Relaxed surfaces of Ti19WLi9Na2B48 (P6mm)

Miller indices refer to the conventional cell with roughly a = 6.0 Å, c = 25.2 Å. A slab's termination, or an adsorbate's site, needn't be the most stable one. Unless it was free, the lattice is the bulk crystal's, which may come from another functional.

A (10-13) slab (144 B, 27 Li, 6 Na, 57 Ti and 3 W atoms), relaxed in r2SCAN with the first 119 atoms held:
237
Lattice="6.0461 0 0 3.023 29.7554 0 0 0 30.0203" pbc="T T F"
Na 3.023 6.128 11.649
B 1.512 11.421 11.857
B 4.535 11.421 11.857
Ti 3.023 13.223 11.949
Ti 6.046 13.224 11.95
B 3.023 26.498 11.981
B 6.046 26.48 11.964
B 4.535 15.054 12.06
B 7.558 15.054 12.06
Ti 4.535 28.312 12.081
Ti 7.558 28.312 12.081
B 3.023 0.352 12.169
B 6.046 0.384 12.185
B 4.535 22.37 12.497
B 7.557 22.37 12.497
Li 1.512 9.247 12.56
Li 4.535 9.247 12.56
B 3.023 10.961 12.598
B 6.046 10.958 12.596
Ti 3.023 24.204 12.61
Ti 6.046 24.209 12.613
B 4.53 26.018 12.707
B 7.562 26.018 12.707
B 3.023 18.251 13.02
B 6.046 18.251 13.02
Li 6.046 5.205 13.13
Ti 4.535 20.082 13.13
Ti 7.558 20.082 13.13
B 3.023 21.91 13.239
B 6.046 21.909 13.238
B 1.512 14.132 13.542
B 4.535 14.132 13.542
Li 1.512 1.188 13.716
Li 4.535 1.188 13.716
Ti 3.023 15.961 13.651
Ti 6.046 15.961 13.651
B 3.023 29.186 13.652
B 6.046 29.214 13.673
B 4.535 17.79 13.761
B 7.558 17.79 13.761
B 3.023 10.036 14.079
B 6.046 10.039 14.08
Ti 1.512 11.842 14.173
Ti 4.535 11.842 14.173
B 4.53 25.094 14.193
B 7.562 25.094 14.193
B 3.023 13.672 14.283
B 6.046 13.671 14.283
Ti 3.023 26.93 14.304
W 6.046 26.914 14.294
B 4.538 28.754 14.413
B 7.554 28.754 14.413
Na 3.023 4.285 14.614
B 3.023 20.988 14.721
B 6.046 20.988 14.721
Li 3.023 7.864 14.784
Li 6.046 7.868 14.786
B 1.512 9.579 14.822
B 4.535 9.579 14.822
Ti 4.535 22.822 14.833
Ti 7.558 22.822 14.833
B 6.046 24.632 14.937
B 3.023 24.655 14.945
B 4.535 16.869 15.243
B 7.558 16.869 15.243
Ti 3.023 18.696 15.352
Ti 6.046 18.7 15.354
B 4.534 20.527 15.462
B 7.558 20.527 15.462
B 3.023 12.75 15.765
B 6.046 12.75 15.766
Ti 1.512 14.579 15.875
Ti 4.535 14.579 15.875
B 4.538 27.834 15.892
B 7.554 27.834 15.892
Li 3.023 29.561 15.94
Li 6.046 29.572 15.946
B 3.023 16.408 15.984
B 6.046 16.408 15.984
Na 6.046 3.364 16.096
B 1.512 8.657 16.304
B 4.535 8.657 16.304
Ti 3.023 10.459 16.397
Ti 6.046 10.459 16.396
B 3.023 23.716 16.411
B 6.046 23.734 16.428
B 1.511 12.29 16.507
B 4.535 12.29 16.507
Ti 4.535 25.548 16.528
Ti 7.558 25.548 16.528
B 3.023 27.343 16.616
B 6.046 27.375 16.632
B 4.534 19.606 16.944
B 7.558 19.606 16.944
Li 1.512 6.482 17.007
Li 4.535 6.482 17.007
B 3.023 8.194 17.043
B 6.046 8.196 17.045
Ti 3.023 21.445 17.06
Ti 6.046 21.44 17.057
B 4.539 23.254 17.154
B 7.554 23.254 17.154
B 3.023 15.487 17.466
B 6.046 15.487 17.467
Li 3.023 2.44 17.577
Ti 4.535 17.318 17.577
Ti 7.558 17.318 17.577
B 3.023 19.145 17.685
B 6.046 19.145 17.686
B 1.511 11.368 17.989
B 4.535 11.368 17.989
Ti 3.023 13.197 18.098
Ti 6.046 13.197 18.098
B 3.023 26.45 18.12
B 6.046 26.422 18.099
B 4.535 15.026 18.208
B 7.558 15.026 18.208
Li 4.535 28.179 18.163
Li 7.558 28.179 18.163
B 1.511 13.877 7.602
B 4.535 13.877 7.602
B 6.046 13.648 8.017
B 3.023 13.659 8.021
B 4.534 25.191 8.12
B 7.559 25.191 8.12
Li 1.523 11.761 8.17
Li 4.523 11.761 8.17
Ti 3.023 26.838 8.238
Ti 6.046 26.812 8.237
B 3.023 21.113 8.643
B 6.046 21.113 8.643
Li 3.023 8.285 8.747
Ti 4.534 22.805 8.722
Ti 7.558 22.805 8.722
B 3.023 24.645 8.689
B 6.046 24.635 8.681
B 4.535 17.008 9.18
B 7.558 17.008 9.18
Ti 3.023 18.702 9.25
Ti 6.046 18.702 9.248
B 4.534 20.548 9.193
B 7.558 20.548 9.193
B 6.046 1.911 9.273
B 3.023 2.035 9.434
B 3.023 12.774 9.615
B 6.046 12.762 9.61
B 4.527 27.852 9.695
B 7.565 27.852 9.695
B 1.511 1.704 9.781
B 4.535 1.704 9.781
Ti 1.511 14.642 9.76
Ti 4.535 14.642 9.76
B 3.023 16.475 9.769
B 6.046 16.475 9.77
Ti 6.046 29.604 9.921
Na 6.046 7.01 10.035
W 3.023 29.61 9.991
B 3.023 23.731 10.248
B 6.046 23.73 10.248
Li 3.023 10.645 10.388
Li 6.046 10.597 10.352
B 1.51 12.339 10.368
B 4.536 12.339 10.368
Ti 4.537 25.576 10.411
Ti 7.555 25.576 10.411
B 3.023 27.366 10.466
B 6.046 27.397 10.464
B 4.535 19.629 10.767
B 7.558 19.629 10.767
Ti 3.023 21.455 10.935
Ti 6.046 21.452 10.931
B 4.535 23.278 11
B 7.558 23.278 11
B 3.023 15.536 11.314
B 6.046 15.535 11.315
B 1.52 0.842 11.433
B 4.526 0.842 11.433
Li 6.046 2.604 11.392
Ti 4.535 17.35 11.465
Ti 7.558 17.35 11.465
B 3.023 19.171 11.523
B 6.046 19.171 11.524
Li 3.023 2.611 11.579
B 3.023 7.299 18.569
B 6.046 7.297 18.567
Ti 1.512 9.109 18.585
Ti 4.534 9.109 18.585
B 4.537 22.326 18.657
B 7.555 22.326 18.657
W 3.023 24.165 18.746
Ti 6.046 24.184 18.742
B 3.023 10.935 18.756
B 6.046 10.935 18.757
B 4.532 25.999 18.859
B 7.56 25.999 18.859
Na 6.046 1.665 19.109
B 3.023 18.189 19.238
B 6.046 18.186 19.233
B 1.511 6.93 19.341
B 4.535 6.93 19.341
Ti 4.527 20.023 19.279
Ti 7.565 20.023 19.279
Li 3.023 5.157 19.405
Li 6.046 5.176 19.396
B 3.023 21.856 19.415
B 6.046 21.886 19.417
B 1.512 14.113 19.806
B 4.535 14.113 19.806
Ti 3.023 15.96 19.754
Ti 6.046 15.961 19.754
B 4.535 17.658 19.848
B 7.557 17.658 19.848
B 3.023 10.019 20.302
B 6.046 10.018 20.301
Ti 1.512 11.862 20.289
Ti 4.534 11.862 20.289
B 3.023 13.546 20.368
B 6.046 13.546 20.367
B 4.53 25.094 20.356
B 7.563 25.094 20.356
Li 3.023 26.824 20.371
Li 6.046 26.779 20.358
Na 3.023 0.533 20.667
Ti 3.023 7.831 20.772
Ti 6.046 7.832 20.773
B 1.512 9.472 20.873
B 4.534 9.472 20.873
Ti 4.529 22.861 20.912
Ti 7.563 22.861 20.912
B 3.023 20.947 20.977
B 6.046 20.965 20.969
B 3.023 24.625 21.05
B 6.046 24.581 21.042
B 4.54 20.668 21.406
B 7.552 20.668 21.406
Li 4.546 25.244 22.549
Li 7.546 25.244 22.549

A (10-12) slab (144 B, 27 Li, 6 Na, 57 Ti and 3 W atoms), relaxed in r2SCAN with the first 137 atoms held:
237
Lattice="6.0461 0 0 0 27.3551 0 0 0 31.4661" pbc="T T F"
B 1.511 19.214 11.774
B 4.535 19.214 11.774
B 0 26.171 11.823
B 3.023 26.17 11.823
B 1.515 5.76 11.869
B 4.531 5.76 11.869
Ti 0 17.39 11.963
Ti 3.023 17.391 11.963
Ti 1.512 24.35 12.013
Ti 4.535 24.35 12.013
Ti 0 3.942 12.058
W 3.023 3.925 12.051
B 1.507 2.113 12.247
B 4.539 2.113 12.247
B 1.512 15.597 12.165
B 4.535 15.597 12.165
B 0 22.525 12.202
B 3.023 22.525 12.201
Na 0 10.34 12.82
B 0 15.263 12.971
B 3.023 15.26 12.97
B 1.511 22.191 13.008
B 4.535 22.191 13.008
B 0 1.802 13.061
B 3.023 1.778 13.056
Li 0 6.805 13.244
Li 3.023 6.816 13.249
Li 1.512 13.566 13.212
Li 4.535 13.566 13.212
Ti 0 20.368 13.197
Ti 3.023 20.368 13.197
Ti 1.512 27.33 13.248
Ti 4.535 27.33 13.248
B 1.511 18.546 13.387
B 4.535 18.546 13.387
B 0 25.502 13.435
B 3.023 25.502 13.435
B 1.515 5.093 13.478
B 4.531 5.093 13.478
B 0 18.212 14.193
B 3.023 18.212 14.193
B 1.511 25.168 14.241
B 4.535 25.168 14.241
B 0 4.726 14.272
B 3.023 4.76 14.282
Li 3.023 9.67 14.432
Ti 1.512 16.388 14.382
Ti 4.535 16.388 14.382
Ti 0 23.344 14.43
Ti 3.023 23.347 14.432
Ti 1.512 2.94 14.477
Ti 4.535 2.94 14.477
B 0 14.592 14.582
B 3.023 14.595 14.583
B 1.511 21.523 14.62
B 4.535 21.523 14.62
B 0 1.113 14.659
B 3.023 1.134 14.673
B 1.512 14.261 15.389
B 4.535 14.261 15.389
B 0 21.189 15.426
B 3.023 21.189 15.426
B 1.516 0.778 15.468
B 4.53 0.778 15.468
Li 0 12.563 15.631
Li 3.023 12.568 15.632
Ti 1.512 19.366 15.615
Ti 4.535 19.366 15.615
Li 1.512 5.802 15.663
Li 4.535 5.802 15.663
Ti 0 26.333 15.669
Ti 3.023 26.328 15.667
B 0 17.543 15.805
B 3.023 17.544 15.805
B 0 4.089 15.901
B 3.023 4.058 15.885
B 1.511 24.5 15.854
B 4.535 24.5 15.854
Na 0 9.004 16.045
B 1.512 17.21 16.611
B 4.535 17.21 16.611
B 1.508 3.755 16.706
B 4.538 3.755 16.706
B 0 24.166 16.66
B 3.023 24.166 16.66
Ti 0 15.386 16.8
Ti 3.023 15.385 16.8
W 0 1.921 16.888
Ti 3.023 1.938 16.895
Ti 1.512 22.345 16.85
Ti 4.535 22.345 16.85
B 1.512 13.593 17.002
B 4.535 13.593 17.002
B 0 20.52 17.039
B 3.023 20.521 17.039
B 1.516 0.108 17.084
B 4.53 0.108 17.084
Na 3.023 8.336 17.657
B 0 13.256 17.807
B 3.023 13.259 17.808
B 1.512 20.187 17.845
B 4.535 20.187 17.845
B 0 27.128 17.893
B 3.023 27.153 17.898
Li 1.512 11.561 18.049
Li 4.535 11.561 18.049
Ti 0 18.363 18.034
Ti 3.023 18.363 18.034
Li 0 4.811 18.086
Li 3.023 4.8 18.081
Ti 1.512 25.326 18.085
Ti 4.535 25.326 18.085
B 1.512 16.542 18.224
B 4.535 16.542 18.224
B 1.508 3.088 18.315
B 4.538 3.088 18.315
B 0 23.498 18.272
B 3.023 23.497 18.272
B 0 16.207 19.03
B 3.023 16.208 19.03
B 3.023 2.722 19.109
B 0 2.755 19.119
B 1.512 23.163 19.079
B 4.534 23.163 19.079
Ti 1.512 14.384 19.219
Ti 4.535 14.384 19.219
Ti 1.512 0.936 19.314
Ti 4.535 0.936 19.314
Li 0 7.666 19.269
Ti 0 21.343 19.269
Ti 3.023 21.339 19.267
B 0 12.59 19.42
B 3.023 12.587 19.419
B 1.512 19.518 19.457
B 4.535 19.518 19.457
B 0 26.485 19.51
B 3.023 26.464 19.496
B 1.506 3.996 7.659
B 4.54 3.996 7.659
B 0 3.807 8.133
B 3.023 3.803 8.105
Ti 1.516 1.871 8.465
Ti 4.53 1.871 8.465
B 0 0.199 8.662
B 3.023 0.196 8.663
B 1.511 27.113 9.298
B 4.536 27.113 9.298
Li 0 10.655 9.648
Ti 0 25.311 9.636
Ti 3.023 25.309 9.634
Ti 1.512 4.915 9.727
Ti 4.534 4.915 9.727
B 0 3.119 9.809
B 3.023 3.1 9.784
B 1.511 23.626 9.832
B 4.535 23.626 9.832
B 0 16.296 9.97
B 3.023 16.316 9.965
B 1.513 16.167 10.425
B 4.533 16.167 10.425
B 0 23.156 10.476
B 3.023 23.159 10.479
B 1.508 2.768 10.619
B 4.538 2.768 10.619
Li 1.501 7.741 10.767
Li 4.545 7.741 10.767
Ti 1.511 21.333 10.84
Ti 4.535 21.333 10.84
Ti 0 0.964 10.862
Ti 3.023 0.967 10.864
Li 0 14.294 10.892
Li 3.023 14.346 10.88
B 0 6.012 11.047
B 3.023 19.649 11.05
B 1.512 26.484 10.994
B 4.535 26.484 10.994
B 3.023 6.036 11.071
B 0 19.65 11.05
Na 3.023 10.898 11.241
B 1.511 12.264 20.236
B 4.535 12.264 20.236
B 0 19.202 20.287
B 3.023 19.2 20.288
B 1.519 26.109 20.335
B 4.527 26.109 20.335
Ti 1.512 17.377 20.417
Ti 4.534 17.377 20.417
Ti 0 24.288 20.434
Li 1.499 3.802 20.499
Li 4.547 3.802 20.499
Ti 3.023 24.297 20.461
Li 0 10.575 20.554
Li 3.023 10.579 20.55
B 0 2.06 20.723
B 3.023 2.096 20.75
B 0 15.574 20.651
B 3.023 15.573 20.651
B 1.511 22.527 20.799
B 4.535 22.527 20.799
Na 3.023 7.105 20.974
B 0 22.072 21.443
B 3.023 22.063 21.439
B 1.512 15.266 21.47
B 4.535 15.266 21.47
W 3.023 0.013 21.597
B 1.504 1.759 21.551
B 4.542 1.759 21.551
Ti 0 13.436 21.602
Ti 3.023 13.434 21.603
Ti 1.512 20.368 21.638
Ti 4.535 20.368 21.638
Ti 0 27.303 21.625
B 1.511 11.66 21.899
B 4.535 11.66 21.899
B 0 18.564 21.989
B 3.023 18.565 21.991
Na 0 6.479 22.612
B 1.512 18.101 22.628
B 4.534 18.101 22.628
B 0 11.421 22.727
B 3.023 11.414 22.725
Ti 0 16.431 22.828
Ti 3.023 16.431 22.827
Li 0 2.855 22.872
Li 3.023 2.748 22.981
Li 1.506 9.728 23.068
Li 4.541 9.728 23.068
B 1.512 14.621 23.145
B 4.534 14.621 23.145
B 1.51 0.929 23.217
B 4.536 0.929 23.217
B 3.023 0.654 23.679
B 0 0.819 23.691
B 0 14.185 23.798
B 3.023 14.182 23.798
Ti 1.511 12.553 23.979
Ti 4.535 12.553 23.979

A (20-23) slab (240 B, 45 Li, 10 Na, 95 Ti and 5 W atoms), relaxed in r2SCAN with the first 217 atoms held:
395
Lattice="6.0461 0 0 3.023 52.9272 0 0 0 30.0603" pbc="T T F"
Na 6.046 35.167 11.64
Li 3.023 11.951 11.735
Li 6.046 11.955 11.737
B 3.023 23.598 11.7
B 6.046 23.599 11.7
Li 4.535 38.414 11.735
Li 7.558 38.414 11.735
B 4.535 50.062 11.7
B 7.557 50.062 11.7
B 3.023 0.46 11.814
B 6.046 0.482 11.826
B 4.539 26.921 11.821
B 7.554 26.921 11.821
Ti 1.512 21.803 12.056
Ti 4.535 21.803 12.056
Ti 3.023 48.267 12.056
Ti 6.046 48.263 12.054
B 1.511 16.667 12.287
B 4.535 16.667 12.287
B 3.023 43.13 12.287
B 6.046 43.131 12.287
Li 1.512 5.221 12.385
Li 4.535 5.221 12.385
B 3.023 20.003 12.41
B 6.046 20.003 12.41
Li 3.023 31.696 12.389
Li 6.046 31.684 12.385
B 4.535 46.467 12.41
B 7.558 46.467 12.41
Na 3.023 8.444 12.473
Ti 3.023 14.868 12.642
Ti 6.046 14.868 12.642
Ti 4.535 41.332 12.642
Ti 7.558 41.332 12.642
B 1.507 0.2 12.65
B 4.539 0.2 12.65
B 3.023 26.661 12.657
B 6.046 26.686 12.66
B 3.023 3.536 12.779
B 6.046 3.504 12.766
B 4.531 30.001 12.774
B 7.561 30.001 12.774
B 1.512 13.101 13.007
B 4.535 13.101 13.007
Ti 1.512 24.884 13.013
Ti 4.535 24.884 13.013
B 3.023 39.565 13.007
B 6.046 39.561 13.006
Ti 3.023 51.347 13.013
Ti 6.046 51.353 13.015
B 1.511 19.744 13.244
B 4.535 19.744 13.244
B 3.023 46.208 13.243
B 6.046 46.208 13.244
Li 3.023 34.647 13.306
B 3.023 23.081 13.367
B 6.046 23.08 13.367
B 4.535 49.544 13.366
B 7.557 49.544 13.366
B 1.515 3.278 13.611
B 4.531 3.278 13.611
Ti 3.023 17.946 13.599
Ti 6.046 17.946 13.599
B 3.023 29.743 13.606
B 6.046 29.709 13.599
Ti 4.535 44.41 13.599
Ti 7.558 44.41 13.599
B 3.023 12.839 13.839
B 6.046 12.842 13.84
B 4.535 39.306 13.84
B 7.558 39.306 13.84
W 3.023 1.467 13.96
Ti 6.046 1.485 13.966
B 1.511 16.149 13.954
B 4.535 16.149 13.954
Ti 4.535 27.949 13.966
Ti 7.558 27.949 13.966
B 3.023 42.613 13.954
B 6.046 42.612 13.954
Na 6.046 7.926 14.14
Li 1.512 11.174 14.235
Li 4.535 11.174 14.235
B 1.511 22.821 14.2
B 4.535 22.821 14.2
Li 3.023 37.642 14.237
Li 6.046 37.637 14.235
B 3.023 49.285 14.2
B 6.046 49.285 14.2
B 6.046 26.146 14.314
B 3.023 26.168 14.326
B 4.53 52.608 14.321
B 7.562 52.608 14.321
Ti 3.023 21.026 14.556
Ti 6.046 21.022 14.555
Ti 4.535 47.49 14.556
Ti 7.558 47.49 14.556
B 3.023 15.89 14.787
B 6.046 15.89 14.787
B 4.535 42.354 14.787
B 7.558 42.354 14.787
Li 6.046 4.444 14.885
Li 3.023 4.456 14.889
B 1.511 19.226 14.91
B 4.535 19.226 14.91
Li 4.535 30.907 14.885
Li 7.558 30.907 14.885
B 3.023 45.69 14.91
B 6.046 45.69 14.91
Na 6.046 34.131 14.973
Ti 1.512 14.091 15.142
Ti 4.535 14.091 15.142
Ti 3.023 40.554 15.142
Ti 6.046 40.555 15.142
B 1.516 25.887 15.15
B 4.53 25.887 15.15
B 6.046 52.348 15.157
B 3.023 52.373 15.16
B 1.515 2.761 15.274
B 4.531 2.761 15.274
B 3.023 29.191 15.266
B 6.046 29.223 15.279
B 3.023 12.324 15.507
B 6.046 12.321 15.506
Ti 3.023 24.107 15.513
Ti 6.046 24.113 15.515
B 4.535 38.788 15.507
B 7.558 38.788 15.507
Ti 4.535 50.57 15.513
Ti 7.558 50.57 15.513
B 3.023 18.967 15.744
B 6.046 18.967 15.744
B 4.535 45.431 15.744
B 7.558 45.431 15.744
Li 3.023 7.406 15.806
B 1.511 22.303 15.867
B 4.535 22.303 15.867
B 3.023 48.767 15.867
B 6.046 48.767 15.867
B 3.023 2.502 16.106
B 6.046 2.468 16.099
Ti 1.512 17.169 16.099
Ti 4.535 17.169 16.099
B 4.538 28.964 16.111
B 7.554 28.964 16.111
Ti 3.023 43.633 16.099
Ti 6.046 43.633 16.099
B 1.512 12.065 16.34
B 4.535 12.065 16.34
B 3.023 38.529 16.34
B 6.046 38.525 16.339
Ti 1.512 0.708 16.466
Ti 4.535 0.708 16.466
B 3.023 15.372 16.454
B 6.046 15.372 16.454
Ti 3.023 27.172 16.466
W 6.046 27.154 16.46
B 4.535 41.836 16.454
B 7.558 41.836 16.454
Na 3.023 33.613 16.64
Li 3.023 10.401 16.737
Li 6.046 10.397 16.735
B 3.023 22.045 16.7
B 6.046 22.044 16.7
Li 4.535 36.86 16.735
Li 7.558 36.86 16.735
B 4.534 48.508 16.7
B 7.558 48.508 16.7
B 1.516 25.367 16.821
B 4.53 25.367 16.821
B 3.023 51.833 16.815
B 6.046 51.855 16.826
Ti 1.512 20.249 17.056
Ti 4.535 20.249 17.056
Ti 3.023 46.709 17.055
Ti 6.046 46.713 17.056
B 1.512 15.113 17.287
B 4.535 15.113 17.287
B 3.023 41.577 17.287
B 6.046 41.576 17.287
Li 1.512 3.667 17.385
Li 4.535 3.667 17.385
B 3.023 18.449 17.41
B 6.046 18.449 17.41
Li 3.023 30.13 17.385
Li 6.046 30.142 17.389
B 4.535 44.913 17.41
B 7.558 44.913 17.41
Na 6.046 6.89 17.473
Ti 3.023 13.314 17.642
Ti 6.046 13.314 17.642
Ti 4.535 39.778 17.642
Ti 7.558 39.778 17.642
B 3.023 25.132 17.66
B 6.046 25.107 17.657
B 4.539 51.573 17.65
B 7.554 51.573 17.65
B 3.023 1.95 17.766
B 6.046 1.982 17.779
B 4.538 28.447 17.774
B 7.554 28.447 17.774
B 1.512 11.547 18.007
B 4.535 11.547 18.007
Ti 1.512 23.33 18.013
Ti 4.535 23.33 18.013
B 3.023 38.007 18.006
B 6.046 38.011 18.007
Ti 3.023 49.799 18.015
Ti 6.046 49.793 18.013
B 1.512 18.19 18.244
B 4.535 18.19 18.244
B 3.023 44.654 18.244
B 6.046 44.654 18.244
Li 6.046 33.093 18.306
B 3.023 21.526 18.367
B 6.046 21.527 18.367
B 4.534 47.99 18.367
B 7.558 47.99 18.367
Na 4.688 6.789 6.953
B 3.023 21.456 7.671
B 6.046 21.461 7.671
B 6.074 4.775 7.823
B 3.022 4.968 8.019
Ti 3.023 52.791 8.119
Ti 6.047 52.764 8.127
B 1.511 21.311 8.157
B 4.535 21.311 8.157
B 1.512 14.417 8.265
B 4.534 14.416 8.265
B 4.542 4.666 8.378
B 4.534 51.167 8.417
B 7.559 51.166 8.418
B 1.524 4.692 8.46
B 3.023 14.289 8.725
B 6.046 14.297 8.726
Ti 3.023 19.428 8.658
Ti 6.046 19.428 8.658
Ti 3.009 2.969 9.047
B 1.511 17.777 9.021
B 4.535 17.777 9.021
W 6.063 3.028 9.107
B 3.023 50.783 9.107
B 6.046 50.768 9.1
B 1.502 1.218 9.275
B 4.545 1.221 9.269
Li 1.503 12.517 9.342
Li 4.543 12.516 9.344
Ti 3.023 22.548 9.618
Ti 6.046 22.551 9.622
Ti 4.534 49.009 9.605
Ti 7.559 49.009 9.604
B 3.023 17.435 9.725
B 6.046 17.433 9.722
Li 6.06 5.914 9.795
B 1.512 20.77 9.894
B 4.534 20.77 9.894
Li 3.008 6.034 9.971
B 3.023 47.343 9.951
B 6.046 47.342 9.952
B 6.045 0.933 10.137
B 3.025 0.965 10.129
Ti 1.512 15.68 10.167
Ti 4.534 15.68 10.166
B 1.524 4.277 10.276
B 4.522 4.276 10.252
B 3.023 30.541 10.44
B 3.023 13.829 10.49
B 6.046 13.837 10.491
B 6.046 30.629 10.485
Ti 4.534 52.121 10.538
Ti 7.558 52.12 10.538
Ti 3.023 25.635 10.647
Ti 6.046 25.606 10.647
B 4.535 46.939 10.638
B 7.558 46.939 10.638
B 3.023 20.516 10.74
B 6.046 20.515 10.739
B 4.534 40.253 10.709
B 7.558 40.253 10.709
B 3.023 50.299 10.848
B 6.046 50.298 10.848
Li 6.023 8.93 10.871
B 1.513 23.894 10.854
B 4.533 23.894 10.854
B 4.538 30.422 10.951
B 7.554 30.421 10.951
B 3.026 4 11.097
B 6.044 4.041 11.099
Ti 1.512 18.729 11.134
Ti 4.534 18.729 11.134
B 3.023 40.096 11.202
B 6.046 40.091 11.199
Ti 3.023 45.151 11.16
Ti 6.046 45.151 11.159
B 1.512 13.609 11.331
B 4.534 13.609 11.331
Ti 1.516 2.222 11.477
Ti 4.531 2.223 11.471
B 3.023 16.938 11.452
B 6.046 16.939 11.451
B 4.534 43.489 11.522
B 7.558 43.489 11.522
W 3.023 28.693 11.602
Ti 6.046 28.682 11.561
Ti 4.535 42.842 18.538
Ti 7.557 42.842 18.537
B 1.51 1.74 18.605
B 4.536 1.74 18.605
Ti 3.023 16.404 18.56
Ti 6.046 16.403 18.56
B 3.023 28.138 18.575
B 6.046 28.167 18.568
B 3.023 11.295 18.851
B 6.046 11.292 18.851
Ti 4.538 26.458 18.89
Ti 7.554 26.458 18.89
B 4.534 37.846 18.868
B 7.558 37.846 18.868
B 1.512 14.63 18.959
B 4.535 14.63 18.959
B 3.023 41.101 19.03
B 6.046 41.102 19.031
W 3.023 52.869 18.964
Ti 6.046 52.885 18.954
B 1.511 21.177 19.136
B 4.535 21.177 19.136
B 3.023 47.719 19.204
B 6.046 47.714 19.215
Na 3.02 6.479 19.302
Li 1.507 9.647 19.327
Li 4.539 9.647 19.327
Li 3.023 36.167 19.328
Li 6.046 36.169 19.345
B 4.538 51.075 19.341
B 7.554 51.075 19.341
B 3.023 24.643 19.413
B 6.046 24.634 19.417
Ti 3.023 19.512 19.489
Ti 6.046 19.511 19.488
Ti 4.533 45.938 19.472
Ti 7.56 45.938 19.472
B 4.535 40.732 19.736
B 7.557 40.732 19.736
B 3.023 14.398 19.802
B 6.046 14.397 19.802
Li 4.532 29.302 19.823
Li 7.56 29.302 19.823
Li 3.023 2.912 19.886
Li 6.046 2.922 19.865
B 1.515 24.457 19.911
B 4.531 24.457 19.911
B 1.512 17.733 20.008
B 4.535 17.733 20.008
Ti 3.023 39.086 20.026
Ti 6.046 39.086 20.027
Ti 1.512 12.588 20.103
Ti 4.534 12.588 20.103
Na 3.023 32.642 20.074
B 3.023 50.831 20.195
B 6.046 50.856 20.191
B 1.507 1.244 20.278
B 4.539 1.244 20.278
Ti 4.526 49.031 20.505
Ti 7.566 49.031 20.505
B 3.023 10.841 20.564
B 6.046 10.845 20.566
B 3.023 17.328 20.688
B 6.046 17.327 20.688
Li 6.041 5.972 20.88
B 3.023 47.13 20.914
B 6.046 47.119 20.928
Ti 1.511 15.687 21.047
Ti 4.535 15.687 21.047
B 3.023 0.932 21.072
B 6.046 0.971 21.065
B 1.512 10.687 21.411
B 4.534 10.687 21.411
B 4.533 47.018 21.443
B 7.56 47.018 21.442
Ti 4.531 52.18 21.394
Ti 7.561 52.18 21.394
B 3.023 13.912 21.527
B 6.046 13.913 21.528
Li 3.023 9.011 21.913
Li 6.047 9.014 21.924
B 3.023 50.376 21.948
B 6.046 50.382 21.937
B 1.512 13.536 22.22
B 4.535 13.536 22.22
Li 1.515 2.109 22.317
Li 4.531 2.109 22.317
B 4.539 50.167 22.422
B 7.553 50.166 22.422
Na 3.014 5.456 22.643
Ti 3.023 11.93 22.554
Ti 6.046 11.93 22.554
